Relaxed surfaces of ScCaTaNbN3O3 (R3)

Miller indices refer to the conventional cell with roughly a = 5.4 Å, c = 14.2 Å. A slab's termination, or an adsorbate's site, needn't be the most stable one. Unless it was free, the lattice is the bulk crystal's, which may come from another functional.

A (0001) slab (3 Ca, 9 N, 3 Nb, 9 O, 3 Sc and 3 Ta atoms), relaxed in r2SCAN with the first 10 atoms held:
30
Lattice="5.4429 0 0 -2.7215 4.7137 0 0 0 28.0292" pbc="T T F"
Nb 0 3.142 12.248
N 0.672 1.547 13.113
N -1.717 3.358 13.113
N 1.045 4.522 13.113
Sc 2.721 1.571 13.845
Ta 0 0 14.276
O 1.646 0.433 15.378
O 4.245 1.209 15.378
O 2.274 3.072 15.378
Ca 0 3.142 15.781
Nb 0 0 7.585
N 3.719 0.159 8.296
N 1 1.414 8.296
N 3.446 3.141 8.296
Sc 0 3.142 9.108
Ta 2.721 1.571 9.464
O -1.098 1.983 10.562
O 1.553 2.772 10.562
O -0.456 4.673 10.562
Ca 0 0 11.128
Nb 2.721 1.571 17.044
N 1.012 1.759 17.887
N -1.704 2.957 17.887
N 0.692 4.711 17.887
Sc 0 0 18.884
Ta 0 3.142 19.154
O -0.522 1.575 20.145
O 1.619 3.474 20.145
O -1.097 4.379 20.145
Ca 2.721 1.571 20.347

A (10-14) slab (4 Ca, 12 N, 4 Nb, 12 O, 4 Sc and 4 Ta atoms), relaxed in r2SCAN with the first 16 atoms held:
40
Lattice="5.4429 0 0 0 7.8708 0 0 0 26.184" pbc="T T F"
Sc 2.721 6.586 11.353
Ca 2.721 2.39 11.699
Nb 0 4.37 11.682
Ta 0 0.229 11.955
N 0.672 6.165 11.952
O 4.995 2.204 12.063
N 3.767 7.553 12.999
O 1.524 3.691 13.185
N 1.004 0.612 13.7
O 4.367 4.311 13.652
Sc 0 2.479 14.191
Nb 2.721 0.263 14.52
Ca 0 6.154 14.537
N 3.394 2.058 14.79
Ta 2.721 3.993 14.793
O 2.274 5.967 14.901
O 1.468 4.14 7.621
O 4.331 4.669 8.02
N 0.819 0.943 8.159
Sc 0.031 2.961 8.451
Ca 0.023 6.381 8.838
Nb 2.377 0.66 8.99
Ta 2.747 4.25 8.966
N 3.372 2.352 9.054
O 2.347 6.475 9.138
N 1.022 3.769 10.194
O 4.331 7.768 10.394
O 1.683 0.607 10.855
N 3.714 4.738 10.902
N 0.964 3.574 15.814
O 4.325 7.46 15.986
O 1.671 0.199 16.502
N 3.616 4.281 16.723
Sc 2.609 6.337 17.127
Nb 5.386 3.979 17.326
Ca 2.788 1.859 17.43
Ta 5.236 7.713 17.634
N 0.601 5.813 17.803
O 5.359 2 17.955
N 3.623 7.574 18.499

A (10-17) slab (6 Ca, 18 N, 6 Nb, 18 O, 6 Sc and 6 Ta atoms), relaxed in r2SCAN with the first 24 atoms held:
60
Lattice="5.4429 0 0 -2.7215 11.9758 0 0 0 26.9786" pbc="T T F"
N 0.672 4.679 11.321
Nb 0 2.872 11.484
O -1.076 10.928 11.547
Ca 2.721 0.952 11.969
N 3.767 6.276 12.009
O 4.995 0.858 12.368
N 1.004 7.346 12.47
Sc 0 9.276 12.504
Ta 2.721 10.89 12.73
O 1.524 2.569 13.105
N 3.394 9.008 13.186
Nb 2.721 7.201 13.349
O 4.367 3.281 13.412
Ca 0 5.282 13.834
N 1.045 10.605 13.874
O 2.274 5.187 14.233
N -1.717 11.675 14.335
Sc 0 1.629 14.369
Ta 2.721 3.243 14.595
O -1.198 6.898 14.97
N 3.394 1.362 15.051
Nb 0 11.53 15.214
O 1.646 7.61 15.277
Ca 2.721 9.611 15.699
O 1.414 1.409 7.554
O 4.286 2.173 7.856
Ca -0.077 4.038 8.382
O 2.153 3.992 8.606
Sc -0.064 0.638 8.747
Ta 2.613 2.095 8.767
N -1.958 10.599 8.886
O -1.089 5.838 9.351
N 3.314 0.218 9.474
O 1.628 6.66 9.719
Nb -0.365 10.559 9.718
N 0.991 1.87 10.177
Ca 2.715 8.508 10.188
Sc 2.723 4.958 10.324
O -0.387 8.576 10.402
N 3.769 2.999 10.603
Ta 0.04 6.469 10.77
O 1.578 10.185 11.327
N 0.967 3.055 15.699
O -0.403 9.506 16.144
Sc 2.665 5.983 16.21
N 3.615 3.974 16.432
Ta -0.024 7.562 16.455
O 1.643 11.299 16.774
N 0.66 5.677 17.034
Nb -0.028 3.832 17.055
O -1.038 11.972 17.098
Ca 2.635 1.878 17.622
N 3.667 7.432 17.585
N 1.002 8.523 18.142
Sc -0.043 10.506 18.143
O 0.147 2.117 18.214
Ta 5.258 0.04 18.28
Nb 2.697 8.444 18.843
N -2.064 10.237 18.918
N 3.647 0.099 19.166

A (01-15) slab (10 Ca, 30 N, 10 Nb, 30 O, 10 Sc and 10 Ta atoms), relaxed in r2SCAN with the first 38 atoms held:
100
Lattice="9.5695 0 0 3.0958 10.4363 0 0 0 27.2725" pbc="T T F"
Ca 5.062 1.337 11.405
N 9.332 1.862 11.444
Ca 6.61 6.555 11.405
N 10.88 7.08 11.444
Ta 1.737 2.324 11.739
Ta 3.285 7.542 11.739
O 3.615 3.016 12.059
O 5.163 8.234 12.059
N 7.166 0.012 12.379
N 8.714 5.23 12.379
O 2.17 0.479 12.459
O 3.717 5.697 12.459
Sc 8.513 3.152 12.993
Sc 10.061 8.37 12.993
Nb 5.142 4.152 13.249
Nb 6.69 9.37 13.249
N 6.406 2.687 13.277
N 7.954 7.905 13.277
O 1.062 2.991 13.531
O 2.61 8.209 13.531
Ca 1.966 5.094 13.84
Ca 3.514 10.312 13.84
N 4.688 0.401 13.878
N 6.236 5.619 13.878
Ta 6.662 0.862 14.174
Ta 8.21 6.081 14.174
O 8.541 1.554 14.493
O 10.089 6.773 14.493
N 4.07 3.769 14.813
N 5.618 8.987 14.813
O 8.643 4.236 14.894
O 10.191 9.454 14.894
Sc 3.869 1.691 15.428
Sc 5.417 6.909 15.428
N 1.762 1.226 15.711
Nb 10.068 2.691 15.683
N 3.31 6.444 15.711
Nb 11.616 7.909 15.683
O 1.882 2.207 7.231
O 7.001 2.936 7.683
N 8.991 8.142 7.809
N 4.625 0.451 8.122
Sc 8.292 6.282 8.208
Sc 6.732 1.041 8.253
Nb 3.245 1.846 8.361
N 6.279 5.67 8.396
Nb 4.97 7.038 8.436
O 8.579 0.508 8.696
Ca 9.728 2.565 8.715
N 4.21 3.497 8.872
N 5.918 8.544 8.907
O 9.363 4.841 8.964
Ca 11.116 8.385 8.986
Ta 7.969 9.173 9.047
Ta 6.053 3.794 9.128
N 3.727 6.696 9.826
O 9.654 9.865 9.804
N 2.252 1.432 9.926
O 6.703 2.096 10.037
O 8.342 6.976 10.082
Sc 3.512 4.626 10.625
Sc 5.193 9.819 10.593
Nb 8.245 0.404 10.835
Nb 9.764 5.617 10.844
N 3.016 9.349 10.848
N 1.518 4.149 10.903
O 5.708 4.487 10.968
O 7.207 9.666 11.011
O 5.99 1.516 15.891
O 7.603 6.895 15.949
Ca 6.754 3.613 16.127
Ca 8.419 9.103 16.266
N 3.093 9.346 16.343
N 1.618 4.095 16.404
Ta 3.538 4.622 16.718
Ta 5.108 9.922 16.73
O 5.495 5.347 16.911
O 3.821 0.156 16.958
N 8.919 2.22 17.194
N 10.611 7.391 17.302
O 4.141 2.827 17.387
O 5.493 7.964 17.384
Nb 7.142 6.592 17.83
Sc 8.64 0.11 17.892
N 9.655 10.092 18.042
N 8.189 4.975 18.109
O 1.249 0.14 18.335
Nb 5.46 1.324 18.419
O 3.051 5.342 18.439
Sc 10.572 5.372 18.488
Ca 3.552 7.561 18.583
Ta 8.51 3.228 18.777
N 8.012 7.847 18.753
Ca 2.383 2.042 18.948
Ta 10.016 8.299 18.896
N 6.907 2.341 19.266
O 11.741 9.113 19.343
O 10.251 3.502 19.522
N 4.293 1.075 19.724
O 10.417 6.697 19.895
